Relaxed surfaces of Cu2Mg5Cd3I18 (P321)

Miller indices refer to the conventional cell with roughly a = 12.7 Å, c = 6.8 Å. A slab's termination, or an adsorbate's site, needn't be the most stable one. Unless it was free, the lattice is the bulk crystal's, which may come from another functional.

A (0001) slab (6 Cd, 4 Cu, 36 I and 10 Mg atoms), relaxed in r2SCAN+rVV10:
56
Lattice="12.597 0 0 -6.2985 10.9093 0 0 0 24.7448" pbc="T T F"
I 8.356 2.394 7.23
I 0.049 2.49 7.18
I 4.194 2.476 7.23
I 2.06 6.042 7.224
I 6.346 6.04 7.23
I -2.096 6.104 7.224
I -4.167 9.622 7.18
I 0.036 9.673 7.224
I 4.118 9.707 7.18
Cu 0 0 7.643
Cd -2.09 3.625 8.911
Mg 2.105 3.649 8.91
Mg 6.298 3.636 8.912
Mg -4.191 7.262 8.91
Mg 0 7.273 8.902
Cd 4.204 7.287 8.911
Cd -2.114 10.907 8.911
Mg 2.086 10.908 8.91
Cu 0 0 10.275
I 6.332 1.237 10.596
I 4.204 4.807 10.596
I 0.047 4.875 10.59
I 8.36 4.865 10.596
I -2.1 8.431 10.59
I 2.053 8.512 10.59
I 10.411 1.21 10.655
I 2.141 1.288 10.655
I 6.344 8.411 10.655
I 0.045 2.498 14.09
I 2.061 6.044 14.148
I -2.095 6.102 14.148
I -4.158 9.621 14.09
I 0.034 9.672 14.148
I 4.112 9.699 14.09
I 8.351 2.397 14.155
I 4.199 2.478 14.155
I 6.345 6.034 14.155
Cu 0 0 14.47
Cd 4.184 0.003 15.834
Mg 8.385 0.001 15.835
Mg 2.107 3.647 15.835
Mg 6.298 3.636 15.843
Cd 10.503 3.623 15.834
Mg 0 7.273 15.833
Cd 4.208 7.284 15.834
Mg 8.404 7.261 15.835
Cu 0 0 17.102
I 6.334 1.237 17.52
I 4.202 4.805 17.52
I 0.048 4.87 17.515
I 8.359 4.867 17.52
I -2.105 8.433 17.515
I 2.057 8.516 17.515
I 10.417 1.203 17.565
I 2.132 1.287 17.565
I 6.347 8.42 17.565

A (10-12) slab (12 Cd, 8 Cu, 72 I and 20 Mg atoms), relaxed in r2SCAN+rVV10:
112
Lattice="12.597 0 0 0 22.8825 0 0 0 30.399" pbc="T T F"
I 8.373 4.583 7.731
I 12.505 4.628 7.679
I 4.251 4.714 7.792
I 2.179 0.631 8.228
I 10.454 0.7 8.191
I 6.259 0.68 8.26
Cd 2.078 3.404 9.077
Mg 10.47 3.369 9.142
Cu 12.592 22.528 9.077
Mg 6.299 3.365 9.173
I 8.405 20.033 9.397
I 12.549 20.007 9.351
I 4.239 20.116 9.375
Mg 4.209 0.025 10.281
Cd 8.41 0.01 10.277
I 2.098 16.559 10.47
I 6.252 16.624 10.457
I 10.539 16.619 10.45
I 4.242 2.768 11.215
I 8.407 2.842 11.216
I 12.569 2.955 11.218
Cd 2.088 19.427 11.342
Mg 6.298 19.415 11.348
Mg 10.498 19.404 11.349
I 8.476 13.1 11.505
I 12.562 13.149 11.53
I 4.175 13.182 11.477
Cu 0.002 0.463 11.6
I 6.266 22.199 12.243
Cu 6.3 12.078 12.308
I 10.47 22.181 12.305
I 2.176 22.254 12.287
Mg 0.003 15.941 12.422
Cd 8.396 15.931 12.431
Mg 4.191 15.955 12.426
I 6.255 9.564 12.624
I 10.542 9.676 12.648
I 2.107 9.592 12.671
I 4.235 18.748 13.321
I 12.552 18.732 13.32
I 8.399 18.804 13.301
Cd 2.117 12.473 13.502
Mg 10.513 12.476 13.508
I 8.401 6.146 13.802
I 4.241 6.195 13.772
I 12.549 6.221 13.786
I 2.102 15.34 14.376
I 10.545 15.265 14.4
I 6.256 15.391 14.433
Mg 0.001 9.019 14.635
Mg 4.199 8.994 14.625
Cd 8.392 9.024 14.628
I 10.463 2.784 14.848
Cu 6.304 12.894 14.811
I 2.189 2.706 14.864
I 6.27 2.745 14.913
I 12.569 11.814 15.486
I 8.487 11.852 15.535
Cu 0.005 1.664 15.588
I 4.165 11.775 15.551
Cd 2.093 5.535 15.771
Mg 6.3 5.54 15.764
Mg 10.497 5.564 15.773
I 12.554 22.05 15.966
I 8.401 22.101 16.023
I 4.247 22.176 15.999
I 6.251 8.337 16.613
I 2.102 8.412 16.597
I 10.54 8.364 16.627
Mg 4.215 2.083 16.891
Cd 8.415 2.085 16.897
I 2.1 18.637 17.098
I 6.253 18.709 17.079
I 10.534 18.693 17.078
I 8.406 4.966 17.728
I 4.243 4.883 17.751
I 12.554 4.995 17.775
Cd 2.098 21.51 17.968
Mg 6.301 21.5 17.977
Mg 10.49 21.486 17.973
Cu 0.001 2.48 18.091
I 8.475 15.187 18.112
I 4.171 15.26 18.094
I 12.565 15.242 18.156
Cu 6.301 14.095 18.799
I 6.264 1.41 18.869
I 10.473 1.377 18.922
I 2.177 1.458 18.894
Mg -0.001 18.026 19.051
Mg 4.2 18.037 19.05
Cd 8.386 18.014 19.057
I 6.271 11.603 19.181
I 2.108 11.717 19.183
I 10.541 11.791 19.183
I 4.24 20.822 19.949
I 12.55 20.817 19.942
I 8.397 20.882 19.929
Cd 2.112 14.548 20.122
Mg 10.507 14.533 20.118
I 10.538 17.325 21.024
I 2.106 17.408 21.002
I 6.251 17.434 21.048
Mg 0.001 11.194 21.226
Mg 4.171 11.19 21.257
Cd 8.376 11.155 21.322
Cu 6.294 14.913 21.322
I 12.558 13.878 22.139
I 4.155 13.858 22.208
I 8.478 13.928 22.171
I 10.549 9.844 22.607
I 6.207 9.93 22.72
I 2.074 9.975 22.668

A (01-11) slab (6 Cd, 4 Cu, 36 I and 10 Mg atoms), relaxed in r2SCAN+rVV10:
56
Lattice="12.597 0 0 6.2985 12.9061 0 0 0 25.807" pbc="T T F"
I 12.622 1.349 7.211
I 8.354 1.24 7.332
I 4.181 1.289 7.27
Mg 2.12 3.148 8.32
Mg 6.294 3.122 8.326
Cd 10.524 3.228 8.353
I 8.341 5.064 8.424
I 4.221 5.012 8.516
I 12.689 5.094 8.455
Cu 6.292 12.321 8.849
I 8.394 10.943 9.203
I 12.632 10.975 9.205
I 16.735 11.013 9.152
Cd 10.483 12.883 9.98
Mg 14.683 12.904 9.976
I 6.326 1.92 10.867
I 10.408 1.935 10.922
I 2.151 2.001 10.89
I 10.491 7.945 11.11
I 14.664 7.894 11.146
Cu 12.599 0.688 11.172
I 6.344 7.893 11.162
Mg 8.402 9.809 11.938
Mg 12.593 9.806 11.916
Cd 16.803 9.826 11.913
I 10.498 11.683 12.73
I 14.65 11.748 12.681
I 6.338 11.691 12.834
I 12.637 4.899 12.973
I 8.351 4.842 13.126
I 4.199 4.907 13.077
Mg 6.294 6.785 13.891
Cd 10.504 6.765 13.894
Mg 14.7 6.782 13.869
Cu 12.599 2.997 14.635
I 12.643 8.698 14.645
I 16.79 8.646 14.697
I 8.366 8.697 14.661
I 2.151 1.684 14.917
I 10.408 1.749 14.885
I 6.326 1.765 14.94
Cd 4.185 3.708 15.827
Mg 8.385 3.687 15.831
I 6.333 5.615 16.602
I 14.693 5.647 16.604
I 10.436 5.578 16.655
Cu 12.591 4.269 16.958
I 10.52 11.579 17.291
I 6.391 11.497 17.352
I 14.64 11.527 17.383
Mg 2.12 0.537 17.487
Cd 10.524 0.456 17.454
Mg 6.294 0.563 17.481
I 4.181 2.395 18.537
I 8.354 2.445 18.475
I 12.622 2.335 18.596

A (10-11) slab (6 Cd, 4 Cu, 36 I and 10 Mg atoms), relaxed in r2SCAN+rVV10:
56
Lattice="12.597 0 0 -6.2985 12.9061 0 0 0 28.2669" pbc="T T F"
I -0.09 3.742 7.479
I 8.375 3.71 7.544
I 4.253 3.876 7.581
I 10.46 0.104 9.008
I 2.181 0.047 9.063
I 6.26 0.108 9.079
Cd 2.078 2.945 9.157
Mg 10.473 2.929 9.23
Mg 6.302 2.938 9.266
Cu 6.297 12.217 10.14
I 2.107 9.898 11.103
I 6.256 9.853 11.063
I -2.057 9.977 11.063
Mg 4.212 0.006 11.198
Cd 2.114 12.895 11.194
I -0.024 3.09 11.345
I 4.244 2.897 11.396
I 8.413 2.971 11.373
Cu 0.007 0.777 12.35
I -0.048 6.915 13.03
I 4.239 6.885 13.024
I 8.405 6.845 13.068
Cd -4.207 9.838 13.14
Mg 4.203 9.808 13.144
Mg 0.001 9.833 13.151
I -0.027 12.744 13.274
I 4.179 12.736 13.331
I -4.121 12.805 13.302
I 10.478 3.855 14.936
I 2.177 3.786 14.965
I 6.272 3.847 14.993
Mg -2.096 6.783 15.123
Cd 2.091 6.753 15.127
Mg 6.299 6.758 15.116
I -2.059 9.706 15.243
I 2.106 9.746 15.199
I 6.25 9.676 15.236
Cu 0.007 2.908 15.917
I -0.024 0.595 16.922
I 8.413 0.713 16.894
I 4.244 0.788 16.871
Mg 4.212 3.679 17.069
Cd 8.413 3.696 17.073
I 4.242 6.614 17.204
I -0.042 6.738 17.204
I 8.406 6.693 17.164
Cu -0.002 4.374 18.127
Mg 6.302 0.746 19.001
Mg 10.473 0.756 19.037
Cd 2.078 0.739 19.109
I 2.181 3.637 19.204
I 6.26 3.576 19.188
I 10.46 3.581 19.259
I -2.045 12.715 20.686
I 2.076 12.881 20.723
I 6.208 12.849 20.788
